Relaxed structures: amorphous Ca70Ti20Fe10

A learned potential made each cell by melting and quenching, and DFT then relaxed it at 0 K.

A cell of the glass, with its volume free (70 Ca, 10 Fe and 20 Ti atoms), relaxed in r2SCAN:
100
Lattice="15.2187 0 0 0 15.2187 0 0 0 15.2187" pbc="T T T"
Ca 12.022 12.052 0.095
Ca 3.677 13.68 0.097
Ca 1.908 1.758 0.253
Ca 8.178 11.107 0.312
Ca 13.623 2.875 0.453
Ca 7.446 7.45 0.66
Ca 14.224 8.78 0.69
Ti 10.647 2.024 0.97
Fe 8.309 1.122 1.055
Ca 5.487 1.296 1.088
Ca 10.895 5.559 1.143
Ti 9.649 14.204 1.097
Ca 1.06 5.55 1.459
Ca 0.636 12.589 2.015
Ca 4.3 10.936 2.545
Ca 12.788 14.963 2.458
Ca 10.588 9.21 2.557
Ca 6.856 13.606 2.742
Ca 7.645 3.864 2.781
Ca 4.738 7.074 3.228
Ca 3.712 3.581 3.264
Ca 1.4 8.901 3.547
Ca 0.263 2.474 3.78
Ca 9.359 0.787 3.891
Ca 3.005 14.847 3.939
Ca 13.33 6.938 3.97
Ca 11.881 3.308 4.111
Ca 13.501 10.928 4.278
Ca 7.317 9.741 4.535
Ca 10.034 12.574 4.683
Ca 9.167 6.392 4.798
Ca 6.061 1.255 5.288
Ca 14.602 14.503 5.511
Ca 1.41 5.725 5.663
Ca 1.836 11.812 6.125
Ca 5.814 5.117 6.21
Ca 5.758 12.853 6.292
Ca 10.883 9.102 6.475
Ca 3.792 8.755 6.701
Ca 3.054 2.449 6.752
Ca 8.882 3.008 6.796
Ca 11.549 0.66 7.054
Ti 8.465 14.766 7.133
Ca 12.118 5.48 7.152
Ca 14.745 8.808 7.489
Ca 14.71 2.671 7.61
Ca 12.529 12.302 7.751
Fe 6.823 1.08 8.057
Ca 7.186 8.29 8.142
Ca 8.803 11.664 8.441
Ti 4.682 0.158 8.478
Ca 1.451 14.835 8.455
Ca 3.434 5.487 9.036
Ti 5.626 2.896 9.079
Ca 8.192 5.132 9.543
Ti 7.11 14.274 9.523
Ca 4.781 11.834 9.645
Ca 14.95 5.684 9.68
Ti 8.222 1.753 9.789
Ti 9.862 14.548 9.778
Ca 11.664 3.254 10.039
Ca 0.354 11.693 10.025
Ti 3.14 2.161 10.12
Ca 11.19 7.69 10.06
Ca 13.234 14.958 10.29
Ca 2.703 8.788 10.804
Ti 5.545 0.896 10.909
Fe 4.461 3.755 11.217
Ca 11.559 11.322 11.302
Fe 10.522 0.898 11.369
Ca 8.055 9.358 11.695
Ca 0.209 2.309 11.779
Fe 5.991 13.723 11.799
Ca 2.835 14.409 11.823
Ti 8.082 0.107 11.936
Ti 6.693 3.226 11.897
Ca 5.582 6.583 11.864
Ti 8.244 12.682 11.91
Ca 14.373 8.596 12.021
Ti 9.353 2.768 12.256
Ti 11.009 14.179 12.612
Ca 2.128 5.218 12.748
Ti 4.115 2.184 12.936
Ca 9.131 5.833 12.929
Ca 12.924 5.277 13.026
Ti 11.974 1.681 13.185
Ca 5.218 11.225 13.268
Fe 5.32 0.086 13.415
Ca 1.228 11.19 13.717
Fe 6.998 1.647 13.793
Ca 14.431 14.478 13.923
Ca 10.972 8.719 13.994
Fe 9.354 13.339 13.993
Ti 9.447 0.724 14.15
Fe 10.723 3.474 14.21
Ti 7.155 14.185 14.467
Ti 8.38 3.312 14.916
Ca 5.162 4.583 14.889
Ca 3.289 8.289 14.988
Fe 11.609 15.105 14.976

A cell of the glass, with its volume free (70 Ca, 10 Fe and 20 Ti atoms), relaxed in r2SCAN:
100
Lattice="15.1569 0 0 0 15.1569 0 0 0 15.1569" pbc="T T T"
Fe 5.433 12.005 0.114
Ca 8.975 0.127 0.192
Ca 6.239 2.859 0.23
Ca 13.195 4.995 0.194
Ca 14.838 1.154 0.408
Ca 1.995 4.249 0.442
Ca 12.166 13.275 0.688
Ti 7.546 11.889 1.025
Ca 3.547 7.626 1.195
Ca 0.991 10.355 1.172
Ca 8.835 5.159 1.833
Ca 11.376 2.168 2.029
Ca 10.226 10.699 2.154
Ca 5.669 14.393 2.156
Ca 1.522 13.63 2.506
Ca 11.727 7.353 2.646
Ca 4.329 10.938 2.558
Ca 0.244 7.065 2.715
Ca 7.251 8.342 2.76
Ca 3.01 1.817 2.94
Ca 4.961 5.011 3.253
Ca 9.643 14.022 3.444
Ca 14.531 3.525 3.631
Ca 13.446 10.789 3.842
Ca 7.825 2.228 3.886
Ca 13.487 14.757 3.964
Ca 11.054 4.718 4.934
Ca 7.442 11.387 4.896
Ca 1.57 9.767 5.365
Ca 3.903 13.317 5.536
Ca 7.618 5.791 5.594
Ca 10.216 8.873 5.61
Ca 4.818 8.611 5.797
Ca 2.02 5.511 5.852
Ca 1.049 1.181 6.04
Ca 11.203 1.328 6.218
Ca 13.805 7.577 6.158
Ca 4.704 2.335 6.253
Ca 11.265 12.618 6.526
Ca 7.45 14.623 6.627
Ca 0.014 12.648 7.13
Ca 13.717 4.068 7.423
Ca 8.242 2.938 7.893
Ti 5.743 11.651 7.894
Ca 7.507 8.568 8.053
Ti 2.965 11.095 8.174
Ca 4.85 5.555 8.397
Ca 10.509 6.223 8.358
Ti 2.851 8.166 8.536
Fe 4.847 9.558 8.735
Ca 3.036 14.38 8.788
Ca 13.873 0.796 8.992
Ca 12.313 9.497 9.01
Ti 0.664 9.811 8.951
Ca 1.831 3.311 9.097
Ca 9.057 11.683 9.352
Ca 9.954 15.067 9.574
Ca 0.062 6.634 9.75
Ti 6.456 13.902 9.677
Ca 5.067 1.906 9.928
Fe 4.541 12.212 10.021
Ca 11.275 3.296 10.31
Ca 13.088 12.766 10.3
Ti 1.211 11.907 10.456
Ti 5.332 7.811 10.574
Ti 6.318 10.638 10.589
Ti 3.412 10.065 10.71
Fe 2.963 7.116 10.794
Ca 7.585 4.984 10.911
Fe 1.438 8.864 11.091
Ca 8.792 8.421 11.317
Ti 14.506 9.865 11.62
Ca 1.225 0.148 11.668
Fe 6.766 12.88 11.744
Ti 4.621 14.063 11.754
Ca 12.166 6.85 12.015
Ca 7.521 1.128 12.125
Ca 14.651 3.53 12.18
Ca 3.711 4.623 12.24
Fe 2.748 12.561 12.165
Fe 6.064 9.081 12.477
Ti 9.047 13.429 12.512
Ca 11.213 11.013 12.685
Ca 11.988 0.446 12.843
Ti 4.817 11.354 12.877
Ti 3.81 8.339 12.97
Ti 1.805 10.44 13.046
Ti 7.682 11.067 13.331
Ca 0.829 7.21 13.473
Ca 14.992 12.795 13.675
Ca 9.895 3.883 13.752
Ti 6.524 13.675 14.01
Ca 6.353 6.454 14.132
Ca 3.567 0.716 14.313
Fe 9.318 12.342 14.651
Ti 3.106 12.657 14.679
Ca 9.328 8.461 14.779
Fe 3.53 10.142 14.775
Ca 13.175 9.188 14.954
Ti 5.907 9.651 15.022

A cell of the glass, with its volume free (70 Ca, 10 Fe and 20 Ti atoms), relaxed in r2SCAN:
100
Lattice="15.2056 0 0 0 15.2056 0 0 0 15.2056" pbc="T T T"
Ca 6.191 4.629 0.074
Ca 9.08 7.421 0.219
Fe 1.951 13.425 0.226
Ca 8.406 1.628 0.265
Fe 0.932 3.215 0.323
Ca 13.839 13.643 0.415
Ca 6.29 10.642 1.325
Ti 6.366 14.516 1.255
Ti 5.148 1.728 1.387
Fe 3.241 0.343 1.581
Ca 1.7 10.727 1.55
Ti 2.397 2.595 1.849
Ti 3.971 13.223 1.817
Ca 3.746 7.593 2.054
Ca 13.98 2.072 2.296
Ca 10.376 4.109 2.335
Ca 0.686 5.36 2.409
Ca 12.382 7.421 2.359
Ca 10.767 14.614 2.835
Ca 9.719 10.312 3.041
Ca 1.045 14.519 2.988
Ca 13.36 11.415 3.364
Ca 4.909 4.229 3.552
Ca 7.364 7.215 3.554
Ca 7.789 1.69 3.941
Ca 7.116 12.931 4.242
Ca 4.373 0.274 4.347
Ca 0.383 8.541 4.298
Ca 4.864 9.682 4.889
Ca 2.214 11.999 5.019
Ca 1.442 2.654 5.084
Ca 13.309 4.786 5.12
Ca 13.837 14.619 5.645
Ca 2.887 6.266 5.654
Ca 9.178 5.186 6.008
Ca 11.609 8.316 5.959
Ca 10.636 12.509 6.166
Ca 10.983 1.858 6.26
Ca 8.1 9.804 6.674
Ca 14.309 10.926 6.938
Ca 5.654 2.961 6.99
Ca 2.059 14.915 7.339
Ca 7.807 0.008 7.705
Ca 5.9 6.586 7.733
Ca 15.037 6.975 7.721
Ca 5.04 12.613 7.831
Ca 2.653 9.475 7.934
Ca 14.367 2.22 8.282
Ca 2.329 3.868 8.55
Ca 11.999 5.36 8.726
Ca 11.991 14.452 9.031
Ti 4.582 0.812 9.181
Ca 9.18 7.455 9.393
Ca 11.681 10.149 9.363
Ca 8.626 3.506 9.486
Ca 0.323 12.792 9.751
Ca 8.68 12.283 9.884
Ca 6.132 9.574 10.006
Fe 6.615 1.394 10.204
Ti 1.918 1.081 10.329
Ti 5.2 3.397 10.362
Ti 3.345 14.012 10.539
Ca 3.342 6.719 10.702
Ca 15.039 9.1 10.729
Ti 6.062 14.261 10.728
Fe 0.391 2.715 11.005
Ca 12.478 2.854 11.312
Ca 15.039 5.463 11.408
Ca 3.19 10.924 11.374
Ca 9.346 0.409 11.591
Ti 2.656 3.405 11.717
Ca 6.779 6.056 11.872
Ca 14.465 0.016 12.045
Ti 4.369 1.021 12.01
Ca 11.875 7.415 12.321
Ca 11.837 12.537 12.284
Ti 6.802 2.419 12.45
Fe 4.636 13.415 12.523
Ca 8.886 9.726 12.607
Fe 2.03 1.136 12.721
Fe 4.806 3.839 12.682
Ti 6.309 11.891 12.8
Ti 2.046 13.994 12.99
Ca 9.732 4.336 13.243
Ti 0.327 2.686 13.424
Ca 0.192 11.483 13.468
Ti 6.661 14.813 13.471
Ca 4.921 8.707 13.8
Ca 2.603 5.476 14.333
Fe 5.728 1.631 14.365
Ti 3.379 2.485 14.355
Ti 3.734 12.053 14.394
Ca 11.872 1.224 14.528
Ca 0.063 7.99 14.714
Ti 4.107 14.946 14.655
Ca 13.298 4.74 14.878
Fe 5.901 12.959 14.867
Ca 9.015 12.863 14.978
Ca 12.027 10.155 15.086
Ti 1.305 0.622 15.191

A cell of the glass, with its volume free (70 Ca, 10 Fe and 20 Ti atoms), relaxed in r2SCAN:
100
Lattice="15.1973 0 0 0 15.1973 0 0 0 15.1973" pbc="T T T"
Ca 13.547 13.9 0.145
Ti 15.117 8.002 0.556
Ti 3.024 4.34 0.742
Ca 7.746 7.197 0.674
Ca 8.259 3.406 0.776
Ca 4.58 12.449 0.859
Fe 4.077 6.836 1.238
Ca 7.694 14.968 1.327
Fe 5.538 4.804 1.441
Ti 2.348 8.859 1.358
Ti 13.966 4.295 2.009
Ca 1.542 14.156 1.967
Ti 5.195 9.063 2.062
Ca 10.652 12.608 2.077
Ti 1.303 6.125 2.214
Fe 1.165 3.733 2.315
Ca 14.268 10.758 2.436
Ti 5.587 2.602 2.502
Ca 10.958 8.959 2.503
Ca 11.308 1.128 2.589
Ca 10.543 5.275 2.794
Ti 13.876 7.048 2.846
Ti 2.775 2.077 2.939
Fe 5.838 7 2.886
Fe 0.823 8.461 3.25
Ca 7.287 11.303 3.247
Ti 4.061 4.952 3.337
Ti 6.984 4.859 3.546
Ti 3.171 7.572 3.658
Ca 2.896 10.959 3.759
Ca 14.917 1.731 3.975
Ti 8.726 2.499 3.984
Fe 14.636 5.023 4.12
Ca 4.986 14.894 4.17
Fe 4.2 2.8 4.583
Ti 1.815 4.343 4.62
Ca 8.123 8.039 4.66
Fe 6.623 2.743 4.816
Ti 5.048 8.867 5.011
Ca 13.03 13.756 5.017
Ca 8.819 14.418 4.967
Fe 5.449 6.543 5.102
Ti 0.545 7.006 5.108
Ca 12.119 3.606 5.274
Fe 2.36 8.597 5.655
Ca 1.599 13.793 5.657
Ca 12.34 7.318 5.839
Ca 14.986 10.245 5.826
Ca 10.632 10.96 5.773
Ti 5.225 4.398 6.046
Ti 3.203 6.436 6.177
Ca 8.452 4.929 6.369
Ca 2.491 1.827 6.662
Ca 6.839 11.646 6.898
Ca 9.758 1.7 7.188
Ca 6.078 1.493 7.368
Ca 15.057 4.625 7.417
Ca 3.309 10.528 7.554
Ca 13.553 1.259 7.899
Ca 5.724 7.479 7.96
Ca 1.067 7.872 8.511
Ca 9.285 8.449 8.452
Ca 12.911 9.819 8.814
Ca 11.446 13.494 8.8
Ca 3.405 4.443 8.941
Ca 11.281 5.079 8.898
Ca 0.109 13.088 8.857
Ca 3.979 13.843 9.037
Ca 7.879 14.377 9.794
Ca 7.274 4.293 9.894
Ca 1.276 1.485 10.026
Ca 6.011 10.624 10.372
Ca 10.645 1.827 10.693
Ca 4.762 1.62 11.086
Ca 2.295 10.865 11.117
Ca 9.748 11.079 11.134
Ca 3.8 7.318 11.168
Ca 11.631 7.812 11.553
Ca 13.77 4.229 11.724
Ca 13.645 0.2 11.836
Ca 7.713 7.83 11.896
Ca 13.677 11.731 11.868
Ca 0.105 7.88 12.465
Ca 2.172 4.088 12.597
Ca 9.667 4.875 12.739
Ca 5.871 13.424 12.771
Ca 1.971 14.267 12.885
Ca 7.801 1.546 12.962
Ca 10.298 13.984 13.395
Ca 5.572 4.952 13.636
Ca 4.646 9.312 14.031
Ca 11.83 2.442 14.498
Ca 12.093 10.167 14.538
Ca 1.081 11.08 14.615
Ti 2.346 6.868 14.722
Ca 8.114 10.881 14.743
Ca 4.365 1.325 15.01
Ti 0.206 5.3 14.975
Ca 12.292 6.352 14.977
Ca 0.406 2.03 15.185

A cell of the glass, with its volume free (70 Ca, 10 Fe and 20 Ti atoms), relaxed in r2SCAN:
100
Lattice="15.1951 0 0 0 15.1951 0 0 0 15.1951" pbc="T T T"
Ca 11.151 1.748 0.02
Ca 2.123 1.051 0.087
Fe 2.077 10.484 0.427
Ti 3.54 8.439 0.843
Ti 4.618 5.857 0.923
Fe 2.338 6.369 0.968
Ca 8.913 10.243 1.107
Ca 6.494 2.709 1.188
Ca 8.43 5.883 1.218
Ca 14.796 5.315 1.368
Ca 11.808 7.829 1.521
Ca 4.872 14.675 1.48
Ca 15.029 12.316 1.743
Ca 11.326 13.675 1.821
Ca 0.156 8.824 1.974
Ca 14.212 1.32 2.214
Ca 2.845 3.526 2.494
Ca 3.324 11.328 2.815
Ca 6.083 8.773 3.121
Ca 11.53 4.345 3.182
Ca 7.336 12.841 3.398
Ca 8.976 1.168 3.569
Ca 2.055 14.76 3.677
Ca 6.007 5.038 3.922
Ca 11.905 10.581 3.901
Ca 2.704 7.102 3.967
Ca 9.475 7.574 4.378
Ca 5.147 1.343 4.924
Ca 0.024 4.111 4.998
Ca 13.432 7.409 5.182
Ca 14.206 13.505 5.183
Ca 12.498 1.551 5.512
Ca 0.888 10.253 5.461
Ca 10.538 13.54 5.74
Ca 8.834 4.107 5.89
Ca 4.339 12.477 6.097
Ca 8.02 10.634 6.399
Ca 3.445 4.55 6.733
Ca 6.559 7.083 6.824
Ca 1.289 1.155 6.934
Ca 7.293 14.454 7.062
Ca 12.081 4.614 7.457
Ca 12.881 10.929 7.606
Ca 10.591 8.022 7.826
Ca 9.959 1.394 8.209
Ca 1.29 12.625 8.254
Ca 6.354 2.837 8.387
Ca 3.721 9.067 8.512
Ca 13.136 14.662 8.799
Ca 15.126 8.101 8.905
Ca 4.094 0.023 9.055
Ca 0.008 3.855 9.142
Ca 9.759 12.48 9.307
Ti 5.311 5.663 9.608
Ti 2.608 5.969 9.585
Ca 5.878 12.092 9.744
Ca 8.884 5.219 9.804
Ti 3.237 3.232 9.869
Ca 7.516 8.81 9.924
Ca 0.952 0.534 10.922
Fe 4.048 7.324 10.926
Ca 12.804 5.997 11.023
Ca 7.679 0.474 11.085
Fe 4.967 2.074 11.144
Ca 11.393 9.533 11.096
Ca 14.228 11.745 11.135
Ca 11.921 2.311 11.182
Fe 6.314 4.062 11.302
Fe 1.608 3.801 11.565
Ti 2.134 8.691 11.71
Ca 2.66 11.821 11.702
Ti 1.334 6.145 11.879
Ti 4.034 4.793 11.985
Ti 6.273 6.691 12.03
Ti 5.081 9.253 12.174
Ti 14.542 8.42 12.274
Ca 11.069 13.948 12.488
Ti 2.978 2.345 12.625
Ca 8.105 11.276 12.696
Ca 4.626 14.535 12.86
Ca 8.787 3.579 13.019
Ti 5.691 2.408 13.333
Ca 9.146 7.621 13.293
Ca 14.638 2.978 13.448
Fe 14.784 6.088 13.596
Ti 3.89 6.943 13.591
Fe 3.211 9.603 13.773
Ti 0.508 10.38 13.904
Ti 6.12 5.131 14.026
Ca 14.432 14.255 13.988
Ti 2.023 4.782 14.189
Ca 11.916 5.312 14.312
Ti 1.314 7.725 14.374
Fe 14.013 8.139 14.509
Ca 12.375 10.758 14.499
Fe 4.13 3.726 14.585
Ti 6.123 7.967 14.702
Ti 2.26 12.7 14.865
Ca 8.103 14.59 14.923
Ca 5.278 11.309 15.005
